Relaxed structures from a DFT study of an O vacancy near the interface of amorphous Al2O3 on amorphous InGaZnO4

They can include metastable forms and reference structures, such as a clean host or a free molecule. Learned potentials proposed many of the starting structures, and made any amorphous part.

A periodic cell (Al52Ga20In20O157Zn20, charge +2), relaxed in r2SCAN:
269
Lattice="11 0 0 0 11 0 0 0 25.6374" pbc="T T T"
O 7.583 9.482 0.218
O 0.278 9.911 0.241
Ga 8.293 3.758 0.319
In 2.574 3.945 0.507
O 5.682 7.172 0.616
Zn 6.969 0.258 0.701
Zn 3.552 0.535 0.679
Ga 5.692 5.297 1.075
O 8.96 5.339 1.086
In 3.568 7.507 1.095
O 1.388 7.717 1.142
In 9.415 9.085 1.06
O 5.871 3.235 1.171
In 10.947 6.14 1.173
O 3.839 5.378 1.332
O 3.094 2.195 1.647
O 9.082 2.669 1.612
Zn 10.987 2.893 1.648
O 3.331 9.819 1.61
O 0.404 0.968 1.745
Zn 1.454 9.638 1.854
O 0.928 4.476 2.184
O 5.821 0.288 2.356
O 9.636 7.546 2.544
O 8.775 10.612 2.453
Ga 5.782 2.122 2.567
O 6.389 5.573 2.86
Zn 8.439 5.82 2.947
Ga 10.351 0.308 3.085
O 4.286 7.705 3.099
Ga 2.842 2.025 3.444
Zn 8.838 2.89 3.51
O 0.38 9.733 3.505
In 4.253 9.887 3.505
O 1.027 6.719 3.732
O 7.142 2.103 3.828
O 4.59 2.699 3.888
Zn 4.976 4.708 3.962
Ga 1.324 4.878 3.981
Ga 10.712 7.988 3.993
In 7.357 10.921 4.126
O 2.904 0.377 4.211
O 9.348 4.564 4.256
Zn 2.85 7.13 4.271
In 6.021 7.33 4.298
O 1.627 3.014 4.354
O 10.086 1.472 4.486
O 6 9.398 4.488
O 3.197 5.203 4.575
O 7.919 6.911 5.001
O 2.927 8.84 5.142
Zn 1.569 10.2 5.05
Ga 5.754 2.44 5.478
O 6.174 4.258 5.524
O 8.741 10.052 5.47
Zn 0.131 2.933 5.643
O 10.64 8.137 5.802
O 0.843 4.898 5.923
O 6.629 0.919 5.963
In 8.267 5.004 5.957
O 5.069 6.837 6.146
In 2.804 4.062 6.382
In 9.734 0.544 6.468
O 4.178 2.356 6.574
In 8.631 8.24 6.583
Zn 0.267 6.529 6.74
O 0.769 10.742 6.738
In 3.854 8.291 6.93
Zn 2.794 0.931 7.04
O 9.742 2.632 7.034
O 1.524 2.504 7.153
O 4.168 10.398 7.318
Zn 5.648 5.388 7.364
O 9.373 6.325 7.396
O 1.711 7.667 7.641
In 6.35 10.841 7.682
O 7.425 4.433 7.798
O 7.046 8.84 7.843
Ga 0.766 9.275 7.889
O 4 4.521 8.058
O 8.442 0.423 8.163
In 8.101 2.565 8.5
Ga 4.422 2.715 8.524
O 6.085 1.875 8.65
In 0.258 3.083 8.729
O 10.114 9.072 8.739
Zn 8.508 5.555 9.024
O 4.175 8.301 9.03
O 3.332 1.194 9.084
Ga 3.84 10.205 9.217
O 5.959 6.096 9.3
O 1.928 9.808 9.298
O 9.472 3.867 9.62
Zn 2.263 7.614 9.595
O 10.894 1.244 9.672
In 6.287 8.135 9.654
O 5.635 10.392 9.898
Zn 1.628 0.594 9.988
O 1.692 3.9 10.001
In 9.36 10.93 10.013
Ga 4.704 5.265 10.324
O 8.33 7.039 10.318
Ga 9.981 7.924 10.251
O 4.575 3.402 10.384
O 0.52 6.989 10.486
Zn 6.113 1.391 10.566
O 8.075 1.552 10.591
O 3.205 6.372 10.794
Ga 2.905 3 11.146
O 9.668 9.399 11.404
O 2.264 1.361 11.638
In 9.306 2.89 11.593
In 1.23 5.312 11.589
O 3.343 9.307 11.592
O 5.875 8.41 11.926
Zn 7.543 6.198 12.006
Ga 4.22 7.438 12.001
Zn 5.028 10.288 12.044
O 5.419 5.866 12.081
O 5.271 1.176 12.243
O 0.037 3.643 12.304
O 8.119 4.425 12.429
O 2.833 4.169 12.555
O 10.197 1.006 12.665
Ga 1.008 1.293 12.927
Ga 2.159 9.147 12.988
Ga 9.706 9.059 13.233
O 8.284 7.793 13.329
Zn 4.438 4.66 13.399
O 0.477 8.354 13.414
O 3.233 7.654 13.549
O 0.633 5.639 13.647
Ga 6.632 8.446 13.735
Ga 6.004 1.775 13.786
O 1.661 10.728 13.816
O 7.82 2.02 14.025
O 5.898 3.62 14.045
O 6.03 10.15 14.003
Al 7.74 3.931 14.086
Al 0.115 4.007 14.084
O 0.884 2.383 14.379
Al 0.665 7.04 14.629
In 9.613 1.19 14.698
O 9.469 3.759 14.837
O 9.482 10.048 14.823
O 7.441 5.532 15.002
O 4.128 5.729 15.245
O 5.731 7.638 15.243
Al 3.696 7.581 15.342
O 3.498 9.524 15.274
O 5.088 1.281 15.366
Al 5.013 10.504 15.384
O 10.243 7.246 15.631
Al 1.994 10.461 15.553
O 2.017 6.868 15.716
O 3.079 3.412 15.805
Al 5.81 5.707 15.808
O 0.694 4.265 16.016
Al 2.488 5.095 16.033
Al 8.652 6.491 15.969
Al 1.459 2.523 16.097
O 2.264 0.973 16.321
Al 9.912 8.954 16.26
O 0.646 9.589 16.319
Al 4.59 2.721 16.396
O 8.22 8.229 16.375
O 10.544 1.869 16.537
Al 9.862 3.6 16.656
O 5.721 4.095 16.736
Al 6.565 8.243 16.943
O 5.579 9.762 16.871
O 8.925 5.13 17.127
O 8.002 2.77 17.231
O 3.963 7.66 17.306
O 6.646 6.373 17.354
Al 7.263 4.375 17.568
O 2.53 5.223 17.814
O 2.831 10.19 17.826
Al 4.251 9.268 17.946
O 4.3 1.941 17.954
O 1.563 2.594 18.047
Al 1.11 9.594 18.055
Al 2.661 1.044 18.179
Al 7.831 1.432 18.266
Al 2.753 6.866 18.358
O 10.17 9.108 18.363
O 10.301 3.504 18.481
Al 10.918 1.796 18.623
Al 1.194 4.313 18.646
O 1.386 7.949 18.561
O 6.47 0.507 18.679
O 6.763 8.488 18.727
O 0.867 0.202 18.794
O 9.334 0.819 18.799
O 0.127 5.732 18.834
Al 7.219 6.774 19.144
Al 9.466 5.044 19.209
Al 10.721 7.416 19.232
O 7.499 4.727 19.294
O 8.965 6.84 19.292
Al 5.072 1.498 19.526
Al 9.499 10.246 19.623
O 4.586 9.307 19.702
O 3.327 0.891 19.941
Al 6.39 9.917 19.86
O 3.477 6.724 19.965
O 1.882 4.242 20.342
O 5.972 6.362 20.343
O 0.462 1.913 20.42
O 6.072 2.764 20.419
O 8.021 10.171 20.512
Al 0.993 0.194 20.701
Al 6.176 4.601 20.791
Al 4.875 7.724 20.805
O 2.07 9.742 20.823
O 5.571 0.333 20.901
O 9.786 4.711 20.928
O 0.126 7.467 20.961
O 10.482 10.314 21.036
Al 3.755 10.434 20.996
Al 2.966 5.456 21.075
Al 1.293 2.992 21.482
O 6.255 8.748 21.47
O 4.396 4.522 21.602
Al 0.066 5.786 21.814
Al 1.671 8.171 21.77
Al 6.621 1.633 21.855
O 3.626 8.278 22.018
O 1.838 6.281 22.154
Al 7.621 9.611 22.163
O 8.289 2.326 22.251
O 7.209 4.844 22.291
Al 8.899 4.201 22.398
O 1.007 0.47 22.504
O 2.686 2.463 22.508
O 0.428 3.976 22.634
O 3.866 10.936 22.781
Al 4.146 3.362 22.928
Al 10.627 10.235 22.86
O 6.987 0.088 23.014
O 9.092 9.077 22.991
O 5.617 2.397 23.121
O 9.787 5.948 23.073
Al 2.463 0.859 23.314
O 0.784 8.854 23.267
O 5.034 6.438 23.497
Al 4.149 7.904 23.649
Al 6.585 5.76 23.694
Al 9.284 7.459 23.774
Al 5.35 10.826 23.768
Al 8.738 1.739 23.886
O 10.021 0.532 24.174
O 9.325 3.551 24.206
O 7.579 7.171 24.184
Al 0.113 3.936 24.341
O 5.364 9.117 24.254
O 4.067 3.48 24.69
O 2.832 8.029 24.774
O 2.144 0.528 24.969
Al 5.727 2.652 25.024
Al 1.049 8.391 25.018
O 6.689 4.607 25.079
O 5.207 0.818 25.242
O 7.517 1.955 25.177
O 1.003 5.155 25.215
O 10.275 7.66 25.231
Al 6.567 8.226 25.207
O 0.591 2.576 25.35
Al 0.445 0.742 25.515

A periodic cell (Al52Ga20In20O157Zn20, charge +2), relaxed in r2SCAN:
269
Lattice="11 0 0 0 11 0 0 0 25.6374" pbc="T T T"
O 7.601 9.5 0.185
O 0.299 9.898 0.25
Ga 8.315 3.842 0.418
In 2.6 3.957 0.574
Zn 6.976 0.251 0.706
Zn 3.564 0.521 0.673
O 5.697 7.226 0.66
Ga 5.713 5.345 1.113
In 3.572 7.529 1.12
In 9.417 9.088 1.068
O 5.899 3.223 1.206
O 8.979 5.399 1.192
In 10.964 6.148 1.212
O 1.387 7.713 1.154
O 3.864 5.403 1.373
O 9.114 2.695 1.634
O 3.337 9.816 1.624
O 0.427 0.949 1.749
O 3.108 2.171 1.664
Zn 0.026 2.872 1.665
Zn 1.459 9.629 1.869
O 0.954 4.471 2.199
O 5.824 0.281 2.35
O 8.787 10.619 2.455
Ga 5.799 2.108 2.596
O 9.653 7.592 2.58
O 6.401 5.583 2.893
Zn 8.464 5.88 3.046
Ga 10.364 0.306 3.094
O 4.289 7.71 3.125
Ga 2.86 2.024 3.465
Zn 8.853 2.899 3.536
O 0.405 9.746 3.528
In 4.269 9.889 3.517
O 1.032 6.721 3.744
O 7.166 2.087 3.84
O 4.606 2.701 3.905
Zn 4.986 4.71 3.986
Ga 1.337 4.88 4.002
Ga 10.735 8.011 4.024
In 7.377 10.92 4.144
O 2.935 0.381 4.231
O 9.375 4.558 4.302
Zn 2.856 7.133 4.297
In 6.027 7.333 4.32
O 1.635 3.014 4.361
O 10.098 1.471 4.492
O 6.02 9.399 4.493
O 3.206 5.205 4.596
O 7.936 6.901 5.008
Zn 1.593 10.223 5.066
O 2.935 8.847 5.156
Ga 5.754 2.441 5.503
O 6.19 4.253 5.539
O 8.761 10.055 5.484
Zn 0.126 2.943 5.643
O 10.654 8.145 5.834
O 0.85 4.903 5.937
O 6.618 0.913 5.971
In 8.278 4.991 5.994
O 5.076 6.848 6.165
In 2.801 4.068 6.408
In 9.74 0.558 6.488
O 4.176 2.366 6.593
In 8.64 8.248 6.608
O 0.771 10.755 6.739
Zn 0.27 6.526 6.765
In 3.86 8.306 6.947
O 9.719 2.655 7.025
Zn 2.788 0.942 7.061
O 1.512 2.505 7.149
O 4.163 10.414 7.337
Zn 5.649 5.407 7.39
O 9.374 6.328 7.416
O 1.72 7.671 7.637
In 6.344 10.854 7.704
O 7.408 4.449 7.828
O 7.035 8.848 7.844
Ga 0.755 9.272 7.866
O 4.004 4.535 8.07
O 8.432 0.435 8.169
In 8.092 2.575 8.514
Ga 4.428 2.729 8.535
O 6.081 1.879 8.67
In 0.244 3.091 8.728
O 10.097 9.084 8.714
O 4.176 8.321 9.045
O 3.329 1.211 9.104
Zn 8.501 5.563 9.05
Ga 3.836 10.223 9.239
O 5.941 6.118 9.327
O 1.917 9.809 9.282
O 10.885 1.226 9.606
O 9.463 3.876 9.617
Zn 2.254 7.659 9.596
In 6.282 8.157 9.665
O 1.726 3.897 9.946
O 5.636 10.406 9.918
Zn 1.605 0.588 9.977
In 9.345 10.953 10.026
Ga 9.963 7.944 10.226
Ga 4.686 5.282 10.348
O 8.307 7.073 10.312
O 4.59 3.412 10.39
O 0.501 7.009 10.44
Zn 6.105 1.429 10.607
O 8.067 1.572 10.6
O 3.186 6.41 10.801
Ga 2.903 2.975 11.115
O 9.632 9.405 11.397
In 1.257 5.335 11.511
O 2.25 1.344 11.622
In 9.26 2.936 11.616
O 3.322 9.348 11.572
Zn 7.501 6.244 12.002
Ga 4.197 7.474 12.021
O 5.846 8.46 11.975
O 5.38 5.911 12.097
Zn 5.013 10.318 12.06
O 0.027 3.711 12.201
O 5.249 1.19 12.285
O 8.011 4.453 12.364
O 2.839 4.166 12.498
O 10.226 1.036 12.65
Ga 1.032 1.3 12.949
Ga 2.133 9.206 12.965
Ga 9.68 9.035 13.223
O 8.242 7.786 13.343
Zn 4.415 4.648 13.379
O 0.469 8.388 13.364
O 0.748 5.679 13.585
O 3.224 7.759 13.573
Ga 5.964 1.801 13.843
Ga 6.604 8.481 13.774
O 7.81 2.053 13.869
O 1.693 10.756 13.868
Al 0.167 4.059 13.966
O 5.874 3.641 14.053
Al 7.714 3.958 14.051
O 6.048 10.19 14.098
O 1.007 2.495 14.297
In 9.513 1.16 14.632
O 9.499 3.942 14.617
Al 0.681 7.071 14.58
O 9.457 10.037 14.799
O 7.372 5.535 15.003
O 4.062 5.735 15.19
O 5.681 7.665 15.267
O 5.046 1.307 15.441
Al 3.661 7.603 15.353
O 3.512 9.566 15.415
O 10.222 7.289 15.523
Al 5.039 10.534 15.487
Al 1.979 10.483 15.615
O 1.986 6.89 15.72
Al 5.723 5.687 15.785
O 3.02 3.4 15.901
Al 8.648 6.517 15.866
O 0.648 4.31 15.977
Al 2.437 5.099 16.009
Al 1.365 2.541 16.074
O 10.477 1.958 16.33
O 8.188 8.222 16.349
Al 9.89 8.957 16.253
O 0.63 9.573 16.332
O 2.163 0.994 16.423
Al 9.795 3.705 16.418
Al 4.514 2.695 16.529
O 8.044 3.001 16.597
O 5.605 4.106 16.765
Al 6.542 8.21 16.951
O 5.598 9.799 17.006
O 8.974 5.231 17.067
O 6.593 6.336 17.324
O 3.952 7.629 17.291
Al 7.247 4.432 17.384
O 2.58 5.219 17.801
Al 4.184 9.238 17.928
O 2.771 10.172 17.94
Al 8.299 1.951 17.992
O 4.112 1.941 18.13
O 1.32 2.649 18.093
Al 1.037 9.522 18.092
Al 2.503 1.024 18.296
O 6.73 1.481 18.293
O 10.142 9.003 18.348
Al 2.779 6.848 18.375
O 9.655 3.182 18.494
O 1.326 7.819 18.504
O 9.335 0.684 18.572
Al 10.812 1.769 18.749
Al 1.401 4.312 18.731
O 6.759 8.371 18.729
O 0.764 0.176 18.754
O 0.073 5.457 18.833
Al 7.189 6.648 19.111
O 7.418 4.657 19.183
Al 9.362 4.889 19.209
Al 10.682 7.255 19.179
Al 5.42 1.666 19.332
O 8.942 6.714 19.286
Al 9.434 10.221 19.54
O 4.46 9.022 19.679
Al 6.269 9.643 19.891
O 3.422 6.582 19.991
O 2.746 0.87 20.14
O 5.324 0.161 20.246
O 1.939 4.131 20.419
O 5.961 6.309 20.373
O 7.911 10.143 20.39
O 0.283 1.91 20.476
Al 1.037 0.172 20.645
O 6.072 2.754 20.645
Al 4.777 7.606 20.831
O 2.003 9.579 20.791
Al 3.644 10.45 20.79
Al 6.146 4.592 20.885
O 9.727 4.668 20.938
O 0.109 7.359 20.902
O 10.427 10.331 20.977
Al 2.933 5.393 21.177
Al 1.249 2.885 21.532
O 6.188 8.709 21.482
O 4.392 4.535 21.713
Al 0.009 5.74 21.79
Al 1.629 8.082 21.77
Al 6.762 1.84 22.043
O 3.556 8.076 22.068
Al 7.59 9.633 22.074
O 1.75 6.185 22.204
O 8.41 2.383 22.412
O 7.225 4.83 22.353
O 1.016 0.425 22.465
Al 8.954 4.236 22.482
O 2.661 2.475 22.613
O 3.902 10.927 22.611
O 0.323 3.894 22.653
O 6.821 0.135 22.756
Al 10.618 10.236 22.795
Al 4.128 3.369 23.029
O 9.037 9.117 22.955
O 9.759 5.958 23.066
O 5.65 2.486 23.232
O 0.716 8.802 23.248
Al 2.489 0.798 23.254
O 5.048 6.401 23.63
Al 4.14 7.858 23.687
Al 5.304 10.805 23.696
Al 6.615 5.755 23.758
Al 9.287 7.495 23.759
Al 8.883 1.833 24.051
O 10.079 0.54 24.2
O 7.592 7.187 24.194
O 5.364 9.112 24.216
O 9.369 3.618 24.368
Al 0.175 3.924 24.388
O 4.081 3.482 24.782
O 2.823 8.051 24.797
O 2.189 0.464 24.919
Al 1.035 8.385 25.019
Al 5.737 2.623 25.094
O 5.198 0.783 25.192
O 7.533 1.905 25.204
O 6.747 4.65 25.172
O 1.038 5.16 25.246
O 10.263 7.664 25.233
Al 6.568 8.244 25.201
O 0.655 2.551 25.37
Al 0.505 0.713 25.514

A periodic cell (Al52Ga20In20O157Zn20, charge +1, net moment 1 μB), relaxed in r2SCAN:
269
Lattice="11 0 0 0 11 0 0 0 25.6374" pbc="T T T"
O 7.605 9.499 0.205
O 0.298 9.912 0.21
Ga 8.32 3.765 0.336
In 2.586 3.955 0.529
Zn 7.031 0.276 0.749
Zn 3.595 0.541 0.718
O 5.715 7.188 0.671
Ga 5.705 5.3 1.109
O 8.982 5.341 1.107
In 3.582 7.517 1.114
O 1.394 7.724 1.148
In 9.432 9.089 1.062
O 5.872 3.231 1.193
In 10.964 6.142 1.204
O 3.852 5.391 1.338
O 9.103 2.667 1.619
O 3.347 9.808 1.607
O 0.411 0.955 1.739
O 3.098 2.204 1.661
Zn 0.006 2.884 1.655
Zn 1.464 9.653 1.85
O 0.954 4.464 2.183
O 5.823 0.298 2.356
O 8.769 10.634 2.429
O 9.637 7.556 2.546
Ga 5.79 2.127 2.599
O 6.394 5.552 2.889
Zn 8.444 5.83 2.973
Ga 10.347 0.311 3.089
O 4.282 7.692 3.12
Ga 2.838 2.029 3.458
Zn 8.848 2.886 3.523
O 0.377 9.734 3.495
In 4.255 9.874 3.515
O 1.023 6.708 3.716
O 7.153 2.102 3.848
O 4.585 2.694 3.915
Zn 4.97 4.709 3.996
Ga 1.319 4.865 3.993
Ga 10.718 7.989 3.998
In 7.356 10.927 4.145
O 2.899 0.364 4.175
O 9.357 4.562 4.263
Zn 2.844 7.122 4.295
In 6.023 7.325 4.324
O 1.608 2.999 4.365
O 10.085 1.472 4.492
O 6.01 9.391 4.48
O 3.184 5.191 4.595
O 7.926 6.899 5.017
Zn 1.575 10.21 5.041
O 2.924 8.841 5.147
Ga 5.7 2.432 5.527
O 8.752 10.055 5.465
O 6.144 4.245 5.566
Zn 0.113 2.936 5.666
O 10.651 8.136 5.805
O 0.829 4.895 5.919
O 6.554 0.892 5.963
In 8.272 4.988 5.971
O 5.033 6.819 6.148
In 2.779 4.076 6.421
In 9.729 0.541 6.493
O 4.119 2.361 6.622
In 8.642 8.247 6.609
Zn 0.254 6.516 6.75
O 0.789 10.76 6.735
In 3.84 8.287 6.952
Zn 2.713 0.913 7.117
O 9.714 2.633 7.054
O 1.496 2.531 7.197
Zn 5.636 5.368 7.359
O 9.376 6.301 7.406
O 4.104 10.388 7.38
O 1.709 7.648 7.626
In 6.29 10.832 7.699
O 7.42 4.41 7.812
O 6.987 8.83 7.798
Ga 0.746 9.259 7.849
O 3.966 4.521 8.143
O 8.397 0.412 8.17
In 8.063 2.545 8.52
Ga 4.351 2.682 8.576
O 10.06 9.016 8.619
O 6.027 1.877 8.658
In 0.216 3.057 8.765
Zn 8.511 5.51 9.024
O 4.139 8.268 9.067
O 3.263 1.175 9.153
O 5.911 6.083 9.266
O 1.847 9.769 9.316
Ga 3.776 10.158 9.292
Zn 2.187 7.573 9.582
In 6.28 8.116 9.62
O 10.871 1.197 9.657
O 9.452 3.84 9.698
O 5.601 10.386 9.912
In 9.309 10.929 10.036
Zn 1.583 0.541 10.092
O 1.609 3.865 10.108
Ga 9.942 7.871 10.122
Ga 4.593 5.255 10.205
O 8.275 7.026 10.254
O 4.499 3.393 10.44
O 0.448 6.898 10.428
Zn 6.058 1.363 10.558
O 8.009 1.555 10.59
O 3.13 6.352 10.806
Ga 2.857 2.979 11.236
O 9.667 9.318 11.304
O 3.312 9.383 11.527
In 1.146 5.271 11.629
O 2.175 1.366 11.742
In 9.232 2.856 11.652
Zn 7.498 6.216 11.944
Ga 4.204 7.44 11.939
O 5.844 8.418 11.925
O 5.386 5.865 12.011
Zn 5.028 10.285 12.033
O 5.176 1.19 12.235
O 0.067 3.331 12.514
O 8.189 4.507 12.454
O 10.092 0.845 12.551
O 2.753 4.164 12.659
Ga 2.131 9.214 12.936
Ga 0.822 1.402 12.957
Ga 9.705 8.923 13.1
O 8.244 7.727 13.247
Zn 4.442 4.7 13.324
O 0.491 8.302 13.351
O 0.284 5.604 13.54
O 3.261 7.758 13.492
Ga 5.972 1.831 13.715
Ga 6.632 8.44 13.709
O 7.801 2.102 13.76
O 1.582 10.749 13.81
O 6.076 10.162 13.996
O 5.877 3.662 14.068
Al 7.7 4.005 14.065
Al 10.985 3.957 14.235
In 9.383 0.965 14.524
Al 0.611 6.966 14.546
O 0.468 2.115 14.698
O 9.431 9.87 14.684
O 9.336 3.775 15
O 7.407 5.589 15.005
O 4.138 5.801 15.137
Al 3.676 7.652 15.276
O 5.738 7.688 15.251
O 3.491 9.593 15.272
O 5.186 1.296 15.356
Al 5.043 10.519 15.366
Al 1.947 10.495 15.53
O 2.012 6.874 15.574
O 10.248 7.183 15.637
O 3.212 3.397 15.719
O 0.944 4.302 15.755
Al 5.786 5.801 15.787
Al 2.583 5.122 15.902
Al 1.634 2.607 16.022
Al 8.659 6.429 16.013
Al 9.905 8.912 16.152
O 2.263 0.997 16.332
O 0.579 9.65 16.328
Al 4.695 2.736 16.376
O 8.243 8.186 16.414
O 9.216 1.397 16.523
O 5.581 4.247 16.744
Al 9.197 3.295 16.75
O 5.582 9.776 16.87
Al 6.582 8.264 16.973
O 8.752 5.075 17.207
O 3.938 7.705 17.246
O 6.564 6.421 17.414
O 7.555 2.861 17.482
Al 7.015 4.516 17.73
O 2.59 5.25 17.711
O 2.786 10.193 17.836
Al 8.005 1.24 17.932
O 4.317 1.95 17.918
Al 4.23 9.303 17.923
O 1.436 2.634 17.967
Al 1.05 9.609 18.078
Al 2.655 1.043 18.18
Al 2.774 6.889 18.302
O 10.059 3.33 18.361
O 1.366 7.913 18.472
O 10.211 9.115 18.468
O 6.586 0.48 18.632
Al 1.322 4.357 18.589
O 0.884 0.259 18.836
O 0.109 5.625 18.753
O 6.807 8.522 18.751
Al 10.868 1.822 18.876
O 9.342 0.839 19.006
Al 9.429 4.983 19.146
Al 7.234 6.825 19.225
Al 10.733 7.372 19.188
O 8.995 6.813 19.261
O 7.422 4.839 19.41
Al 5.19 1.539 19.451
O 4.602 9.348 19.679
Al 9.521 10.234 19.709
Al 6.437 9.973 19.834
O 3.36 0.948 19.91
O 3.471 6.756 19.916
O 1.963 4.252 20.293
O 5.955 6.445 20.414
O 0.526 1.945 20.526
O 6.02 2.828 20.455
O 8.046 10.105 20.566
Al 1.041 0.187 20.764
O 5.612 0.381 20.849
Al 6.156 4.659 20.848
Al 4.859 7.799 20.802
O 2.133 9.754 20.825
O 9.804 4.676 20.886
O 0.166 7.442 20.904
Al 3.811 10.526 20.956
Al 2.992 5.512 21.066
O 10.529 10.322 21.098
Al 1.385 3.059 21.511
O 6.201 8.816 21.515
O 4.396 4.59 21.647
Al 6.621 1.683 21.846
Al 0.065 5.79 21.794
Al 1.691 8.168 21.77
O 3.612 8.201 22.043
O 1.833 6.273 22.142
O 8.295 2.353 22.25
Al 7.606 9.618 22.204
O 7.214 4.872 22.324
Al 8.898 4.212 22.379
O 2.735 2.48 22.529
O 1.068 0.442 22.557
O 0.474 4.022 22.631
O 3.918 10.953 22.76
Al 10.645 10.233 22.906
O 6.988 0.12 23.014
Al 4.178 3.408 22.962
O 9.771 5.97 23.022
O 9.092 9.085 23.02
O 5.645 2.443 23.14
Al 2.522 0.869 23.342
O 0.786 8.821 23.262
O 5.043 6.416 23.608
Al 6.606 5.762 23.747
Al 4.163 7.885 23.674
Al 9.293 7.463 23.784
Al 5.377 10.822 23.789
Al 8.749 1.757 23.883
O 10.035 0.55 24.17
O 9.35 3.57 24.19
O 7.594 7.178 24.212
Al 0.136 3.944 24.341
O 5.373 9.113 24.272
O 4.084 3.49 24.718
O 2.841 8.03 24.786
O 2.192 0.543 24.993
Al 5.745 2.653 25.05
Al 1.061 8.374 25.024
O 6.72 4.609 25.118
O 5.227 0.827 25.246
O 7.542 1.968 25.187
O 1.011 5.166 25.223
O 10.29 7.648 25.234
Al 6.578 8.231 25.238
O 0.61 2.579 25.341
Al 0.477 0.747 25.514
